Relaxed structures: Pm-3m ScAl3(110) on Fm-3m Rb2O(110)

4 cells of ScAl3(110) on 3 of Rb2O(110), with [001] along [1-1-2]; the film is strained by +0.7% and +0.7% in the plane and +0.0% along its normal. The learned potential PET-MAD placed the film on the substrate, for up to three pairs of terminations. DFT then relaxed up to 6 Å on each side of the interface, with the rest of the substrate held and the rest of the film rigid, and the same atoms of each slab alone.

The interface (48 Al, 24 O, 48 Rb and 16 Sc atoms), relaxed in r2SCAN+rVV10:
136
Lattice="4.7417 6.7058 0 -9.4834 6.7058 0 0 0 43.2" pbc="T T F"
Rb 0.004 1.752 6.557
Rb -4.745 4.96 6.558
Rb -0.004 4.96 6.558
Rb -4.737 8.457 6.557
Rb 0.004 8.457 6.557
Rb -4.745 11.666 6.558
O -2.38 3.351 6.921
O 2.362 3.351 6.921
O -2.38 10.057 6.921
O -4.747 6.706 8.87
O -0.006 6.706 8.87
O 4.736 6.706 8.87
Rb -7.115 5.045 9.053
Rb -2.374 5.045 9.053
Rb 2.368 5.045 9.053
Rb -7.112 8.366 9.057
Rb -2.371 8.366 9.057
Rb 2.371 8.366 9.057
Rb 0 1.676 11.432
O -2.371 3.353 11.432
O 2.371 3.353 11.432
Rb -4.742 5.029 11.432
Rb 0 5.029 11.432
Rb -4.742 8.382 11.432
Rb 0 8.382 11.432
O -2.371 10.059 11.432
Rb -4.742 11.735 11.432
O 0 0 13.803
Rb -2.371 1.676 13.803
Rb -7.113 5.029 13.803
Rb -2.371 5.029 13.803
Rb 2.371 5.029 13.803
O -4.742 6.706 13.803
O 0 6.706 13.803
Rb -7.113 8.382 13.803
Rb -2.371 8.382 13.803
Rb 0 1.676 16.173
O -2.371 3.353 16.173
O 2.371 3.353 16.173
Rb -4.742 5.029 16.173
Rb 0 5.029 16.173
Rb -4.742 8.382 16.173
Rb 0 8.382 16.173
O -2.371 10.059 16.173
Rb -4.742 11.735 16.173
O 0 0 18.544
Rb -2.371 1.676 18.544
Rb -7.113 5.029 18.544
Rb -2.371 5.029 18.544
Rb 2.371 5.029 18.544
O -4.742 6.706 18.544
O 0 6.706 18.544
Rb -7.113 8.382 18.544
Rb -2.371 8.382 18.544
Rb -0.023 1.754 20.773
O -2.359 3.4 20.837
O 2.307 3.387 20.805
Rb -4.709 5.013 20.824
Rb 0.032 5.022 20.803
Rb -4.86 8.462 20.846
O -2.361 10.025 20.827
Rb -0.1 8.513 21.186
Rb -4.519 11.663 21.208
Rb -2.402 2.662 23.629
Rb 2.553 4.168 23.609
Rb -3.212 8.991 23.912
Rb -0.905 6.221 24.014
Rb -8.607 7.37 24.019
Rb -5.687 4.787 24.178
O -0.171 8.732 24.42
O -4.403 11.528 24.399
O -3.482 6.116 25.321
Sc 0.068 8.579 26.307
Sc -4.588 11.688 26.279
Al -4.581 6.953 26.522
Al 0.092 3.474 26.554
Al 2.475 6.808 26.597
Sc -2.416 5.195 26.729
Sc -6.949 8.543 26.749
Al -2.259 10.127 26.938
Al 0.102 0.908 27.944
Al -2.26 2.585 27.972
Al 2.495 4.349 27.997
Al -7.003 5.956 27.974
Al 0.122 6 27.956
Al -4.666 4.242 28.122
Al -2.194 7.688 28.125
Al -4.596 9.354 28.082
Sc 0.122 3.453 29.5
Sc -4.607 6.797 29.477
Sc 2.499 6.809 29.542
Al -6.987 8.473 29.529
Al 0.13 8.484 29.488
Al -4.618 11.857 29.472
Al -2.239 5.121 29.561
Sc -2.26 10.179 29.673
Al 0.134 0.934 30.907
Al -2.247 2.624 30.916
Al -4.599 4.299 30.95
Al 2.504 4.29 30.909
Al -6.996 5.997 30.932
Al 0.115 5.973 30.908
Al -2.24 7.627 30.944
Al -4.635 9.318 30.947
Al 0.128 3.454 32.403
Sc -2.244 5.132 32.419
Al -4.614 6.807 32.403
Al 2.499 6.807 32.403
Sc -6.985 8.485 32.419
Sc 0.127 8.485 32.419
Al -2.243 10.159 32.403
Sc -4.614 11.838 32.419
Al 0.137 0.934 33.862
Al -2.254 2.625 33.867
Al -4.604 4.287 33.862
Al 2.508 4.287 33.862
Al -6.996 5.978 33.867
Al 0.117 5.978 33.867
Al -2.233 7.64 33.862
Al -4.625 9.331 33.867
Sc 0.127 3.454 35.254
Sc -4.614 6.807 35.254
Sc 2.498 6.807 35.254
Sc -2.244 10.16 35.254
Al -2.243 5.131 35.483
Al -6.985 8.484 35.483
Al 0.128 8.484 35.483
Al -4.614 11.837 35.483
Al 0.183 0.903 36.662
Al -2.294 2.655 36.664
Al -4.558 4.256 36.662
Al 2.554 4.256 36.662
Al -7.035 6.007 36.664
Al 0.077 6.007 36.664
Al -2.187 7.609 36.662
Al -4.665 9.36 36.664

The strained slab of Pm-3m ScAl3(110) alone (48 Al and 16 Sc atoms), relaxed in r2SCAN+rVV10:
64
Lattice="4.7417 6.7058 0 -9.4834 6.7058 0 0 0 23.04" pbc="T T F"
Al 0.123 3.462 6.514
Sc -2.248 5.139 6.51
Al -4.619 6.815 6.514
Al 2.494 6.815 6.514
Sc -6.989 8.492 6.51
Sc 0.123 8.491 6.51
Al -2.248 10.168 6.514
Sc -4.619 11.844 6.51
Al 0.117 0.952 7.898
Al -2.242 2.62 7.899
Al -4.625 4.304 7.898
Al 2.488 4.304 7.899
Al -6.984 5.973 7.899
Al 0.129 5.973 7.9
Al -2.254 7.658 7.898
Al -4.613 9.326 7.9
Sc 0.124 3.461 9.431
Al -2.247 5.138 9.391
Sc -4.618 6.814 9.431
Sc 2.495 6.814 9.431
Al -6.989 8.491 9.391
Al 0.124 8.491 9.391
Sc -2.247 10.167 9.431
Al -4.618 11.844 9.391
Al 0.137 0.938 10.806
Al -2.258 2.631 10.807
Al -4.605 4.29 10.806
Al 2.508 4.291 10.806
Al -7 5.984 10.807
Al 0.112 5.984 10.807
Al -2.234 7.643 10.806
Al -4.629 9.337 10.807
Al 0.126 3.459 12.278
Sc -2.246 5.137 12.294
Al -4.616 6.812 12.278
Al 2.497 6.812 12.278
Sc -6.987 8.49 12.294
Sc 0.125 8.49 12.294
Al -2.245 10.165 12.278
Sc -4.617 11.843 12.294
Al 0.135 0.939 13.738
Al -2.256 2.63 13.743
Al -4.606 4.292 13.738
Al 2.506 4.292 13.738
Al -6.998 5.983 13.743
Al 0.114 5.983 13.743
Al -2.235 7.645 13.738
Al -4.627 9.336 13.743
Sc 0.125 3.46 15.129
Sc -4.617 6.813 15.129
Sc 2.496 6.813 15.129
Sc -2.246 10.165 15.129
Al -2.245 5.137 15.359
Al -6.987 8.489 15.359
Al 0.126 8.489 15.359
Al -4.616 11.842 15.359
Al 0.181 0.908 16.538
Al -2.296 2.66 16.54
Al -4.56 4.261 16.538
Al 2.552 4.261 16.538
Al -7.038 6.013 16.54
Al 0.075 6.013 16.54
Al -2.189 7.614 16.538
Al -4.667 9.366 16.54

The interface (48 Al, 24 O, 48 Rb and 16 Sc atoms), relaxed in r2SCAN+rVV10:
136
Lattice="4.7417 6.7058 0 -9.4834 6.7058 0 0 0 43.2" pbc="T T F"
Rb 0.004 1.752 6.696
Rb -4.745 4.96 6.697
Rb -0.004 4.96 6.697
Rb -4.737 8.457 6.696
Rb 0.004 8.457 6.696
Rb -4.745 11.666 6.697
O -2.38 3.351 7.06
O 2.362 3.351 7.06
O -2.38 10.057 7.06
O -4.747 6.706 9.009
O -0.006 6.706 9.009
O 4.736 6.706 9.009
Rb -7.115 5.045 9.192
Rb -2.374 5.045 9.192
Rb 2.368 5.045 9.192
Rb -7.112 8.366 9.196
Rb -2.371 8.366 9.196
Rb 2.371 8.366 9.196
Rb 0 1.676 11.571
O -2.371 3.353 11.571
O 2.371 3.353 11.571
Rb -4.742 5.029 11.571
Rb 0 5.029 11.571
Rb -4.742 8.382 11.571
Rb 0 8.382 11.571
O -2.371 10.059 11.571
Rb -4.742 11.735 11.571
O 0 0 13.941
Rb -2.371 1.676 13.941
Rb -7.113 5.029 13.941
Rb -2.371 5.029 13.941
Rb 2.371 5.029 13.941
O -4.742 6.706 13.941
O 0 6.706 13.941
Rb -7.113 8.382 13.941
Rb -2.371 8.382 13.941
Rb 0 1.676 16.312
O -2.371 3.353 16.312
O 2.371 3.353 16.312
Rb -4.742 5.029 16.312
Rb 0 5.029 16.312
Rb -4.742 8.382 16.312
Rb 0 8.382 16.312
O -2.371 10.059 16.312
Rb -4.742 11.735 16.312
O 0 0 18.683
Rb -2.371 1.676 18.683
Rb -7.113 5.029 18.683
Rb -2.371 5.029 18.683
Rb 2.371 5.029 18.683
O -4.742 6.706 18.683
O 0 6.706 18.683
Rb -7.113 8.382 18.683
Rb -2.371 8.382 18.683
Rb -4.665 4.973 20.903
Rb -4.825 8.458 20.884
Rb -0.044 8.407 21.012
O -2.361 10.051 21.036
O -2.335 3.195 21.09
O 2.31 3.504 21.054
Rb -4.67 11.742 21.065
Rb -0.133 4.978 21.234
Rb 0.115 1.708 21.308
O -4.713 6.717 22.82
Rb -6.806 5.016 23.44
Rb 2.462 5.011 23.398
Rb -2.649 8.379 23.381
Rb 2.157 8.311 23.5
Rb -2.606 5.141 23.769
Rb -6.713 8.298 23.823
O -0.069 0.202 23.861
O 0.091 6.331 24.077
Al -0.02 0.242 25.601
Al 0.104 6.237 25.827
Al -4.588 4.268 26.52
Al -4.567 9.413 26.49
Al -2.303 2.715 26.563
Al 2.664 4.264 26.551
Al -7.05 6.056 26.619
Al -2.198 7.692 26.627
Al -2.182 5.199 27.628
Al -6.932 8.525 27.709
Al 0.151 8.485 27.678
Sc 0.178 3.51 27.764
Sc 2.542 6.84 27.79
Al -4.574 11.847 27.783
Sc -4.591 6.833 27.9
Sc -2.199 10.207 27.944
Al 0.195 0.975 29.202
Al 0.148 6.019 29.206
Al -2.175 2.64 29.274
Al -4.537 4.304 29.271
Al 2.519 4.348 29.289
Al -6.942 6.009 29.334
Al -2.217 7.686 29.322
Al -4.615 9.379 29.27
Al 0.169 3.492 30.676
Sc -2.189 5.168 30.708
Al -4.571 6.842 30.721
Al 2.541 6.849 30.687
Sc -6.953 8.526 30.73
Sc 0.171 8.509 30.719
Al -2.2 10.201 30.733
Sc -4.581 11.89 30.739
Al 0.175 0.974 32.186
Al -2.209 2.66 32.189
Al -4.567 4.327 32.186
Al 2.545 4.327 32.186
Al -6.951 6.013 32.189
Al 0.161 6.013 32.189
Al -2.196 7.68 32.186
Al -4.58 9.366 32.189
Sc 0.166 3.495 33.563
Al -2.204 5.171 33.634
Sc -4.576 6.848 33.563
Sc 2.537 6.848 33.563
Al -6.946 8.524 33.634
Al 0.167 8.524 33.634
Sc -2.205 10.201 33.563
Al -4.575 11.877 33.634
Al 0.153 0.99 35.124
Al -2.192 2.649 35.121
Al -4.589 4.343 35.124
Al 2.523 4.343 35.124
Al -6.933 6.002 35.121
Al 0.179 6.002 35.121
Al -2.218 7.696 35.124
Al -4.562 9.354 35.121
Al 0.165 3.496 36.487
Sc -2.208 5.172 36.519
Al -4.577 6.849 36.487
Al 2.536 6.849 36.487
Sc -6.949 8.525 36.519
Sc 0.163 8.525 36.519
Al -2.206 10.202 36.487
Sc -4.578 11.878 36.519

The strained slab of Pm-3m ScAl3(110) alone (48 Al and 16 Sc atoms), relaxed in r2SCAN+rVV10:
64
Lattice="4.7417 6.7058 0 -9.4834 6.7058 0 0 0 24" pbc="T T F"
Al 0.217 0.937 6.983
Al -2.251 2.682 6.982
Al -4.524 4.289 6.983
Al 2.588 4.29 6.983
Al -6.992 6.034 6.982
Al 0.12 6.035 6.982
Al -2.153 7.642 6.983
Al -4.622 9.387 6.983
Al -2.203 5.162 8.164
Al -6.944 8.514 8.164
Al 0.168 8.514 8.164
Al -4.573 11.867 8.164
Sc 0.169 3.485 8.372
Sc -4.573 6.838 8.372
Sc 2.539 6.838 8.372
Sc -2.202 10.191 8.372
Al 0.182 0.961 9.77
Al -2.216 2.657 9.77
Al -4.559 4.314 9.77
Al 2.553 4.314 9.77
Al -6.958 6.01 9.77
Al 0.155 6.01 9.77
Al -2.188 7.667 9.77
Al -4.587 9.363 9.77
Al 0.169 3.485 11.209
Sc -2.202 5.161 11.226
Al -4.573 6.838 11.209
Al 2.54 6.838 11.209
Sc -6.944 8.514 11.226
Sc 0.169 8.514 11.226
Al -2.202 10.191 11.209
Sc -4.573 11.867 11.226
Al 0.175 0.965 12.69
Al -2.208 2.651 12.692
Al -4.566 4.318 12.69
Al 2.546 4.318 12.69
Al -6.95 6.004 12.692
Al 0.163 6.004 12.692
Al -2.195 7.671 12.69
Al -4.579 9.357 12.692
Sc 0.167 3.486 14.067
Al -2.203 5.162 14.138
Sc -4.575 6.839 14.067
Sc 2.538 6.839 14.067
Al -6.945 8.515 14.138
Al 0.168 8.515 14.138
Sc -2.204 10.192 14.067
Al -4.574 11.868 14.138
Al 0.154 0.981 15.628
Al -2.191 2.639 15.625
Al -4.588 4.334 15.628
Al 2.524 4.334 15.628
Al -6.932 5.992 15.625
Al 0.18 5.992 15.625
Al -2.217 7.687 15.628
Al -4.561 9.345 15.625
Al 0.166 3.487 16.99
Sc -2.207 5.163 17.022
Al -4.576 6.84 16.99
Al 2.537 6.84 16.99
Sc -6.948 8.516 17.022
Sc 0.164 8.516 17.022
Al -2.205 10.193 16.99
Sc -4.577 11.869 17.022
